Relaxed surfaces of CsSc3Ru2Sn (I4/mmm)

Miller indices refer to the conventional cell with roughly a = 4.7 Å, c = 31.5 Å. A slab's termination, or an adsorbate's site, needn't be the most stable one. Unless it was free, the lattice is the bulk crystal's, which may come from another functional.

A (001) slab (2 Cs, 4 Ru, 6 Sc and 2 Sn atoms), relaxed in r2SCAN:
14
Lattice="4.6575 0 0 0 4.6575 0 0 0 29.8821" pbc="T T F"
Cs 0 0 8.156
Sn 2.329 2.329 10.055
Sc 2.329 0 11.87
Sc 0 2.329 11.87
Ru 2.329 2.329 13.336
Ru 0 0 13.35
Sc 2.329 0 14.941
Sc 0 2.329 14.941
Ru 0 0 16.532
Ru 2.329 2.329 16.546
Sc 2.329 0 18.012
Sc 0 2.329 18.012
Sn 2.329 2.329 19.827
Cs 0 0 21.726

A (001) slab with Cs2Ru4Sc6 beyond the crystal's formula (8 Cs, 16 Ru, 24 Sc and 6 Sn atoms), relaxed in r2SCAN:
54
Lattice="6.5867 0 0 0 6.5867 0 0 0 46.0803" pbc="T T F"
Cs 0 0 8.141
Cs 3.293 3.293 8.14
Sn 0 3.293 10.061
Sc 1.654 1.639 11.939
Sc 4.933 1.639 11.939
Sc 1.654 4.947 11.939
Sc 4.933 4.947 11.939
Ru 0 0 13.345
Ru 0 3.293 13.328
Ru 3.293 3.293 13.345
Ru 3.293 0 13.352
Sc 1.647 1.647 14.983
Sc 4.94 1.647 14.983
Sc 1.647 4.94 14.983
Sc 4.94 4.94 14.983
Ru 0 0 16.561
Ru 3.293 0 16.585
Ru 0 3.293 16.572
Ru 3.293 3.293 16.561
Sc 1.648 1.646 18.045
Sc 4.939 1.646 18.045
Sc 1.648 4.941 18.045
Sc 4.939 4.941 18.045
Sn 3.293 0 19.838
Sn 0 3.293 19.823
Cs 0 0 21.691
Cs 3.293 3.293 21.693
Cs 3.293 0 24.389
Cs 0 3.293 24.387
Sn 0 0 26.243
Sn 3.293 3.293 26.257
Sc 1.646 1.646 28.035
Sc 4.941 1.646 28.035
Sc 1.646 4.941 28.035
Sc 4.941 4.941 28.035
Ru 0 0 29.495
Ru 3.293 0 29.519
Ru 0 3.293 29.519
Ru 3.293 3.293 29.508
Sc 1.647 1.647 31.097
Sc 4.94 1.647 31.097
Sc 1.647 4.94 31.097
Sc 4.94 4.94 31.097
Ru 0 0 32.728
Ru 3.293 0 32.736
Ru 0 3.293 32.736
Ru 3.293 3.293 32.753
Sc 1.639 1.639 34.141
Sc 4.947 1.639 34.141
Sc 1.639 4.947 34.141
Sc 4.947 4.947 34.141
Sn 3.293 3.293 36.02
Cs 3.293 0 37.94
Cs 0 3.293 37.94

A (001) slab with Ru4Sc8Sn2 beyond the crystal's formula (2 Cs, 8 Ru, 14 Sc and 4 Sn atoms), relaxed in r2SCAN:
28
Lattice="4.6575 0 0 0 9.315 0 0 0 29.8821" pbc="T T F"
Cs 0 0 8.143
Sc 0 4.657 9.782
Sn 2.329 2.535 9.986
Sn 2.329 6.78 9.986
Sc 2.329 0 11.819
Sc 0 2.286 11.89
Sc 0 7.029 11.89
Sc 2.329 4.657 11.999
Ru 0 0 13.314
Ru 2.329 2.301 13.339
Ru 0 4.657 13.304
Ru 2.329 7.014 13.339
Sc 2.329 0 14.895
Sc 0 2.329 14.941
Sc 0 6.986 14.941
Sc 2.329 4.657 14.987
Ru 2.329 2.356 16.543
Ru 2.329 6.958 16.543
Ru 0 0 16.578
Ru 0 4.657 16.569
Sc 2.329 0 17.883
Sc 0 2.372 17.992
Sc 0 6.943 17.992
Sc 2.329 4.657 18.063
Sn 2.329 2.122 19.896
Sn 2.329 7.193 19.896
Sc 0 0 20.1
Cs 0 4.657 21.739
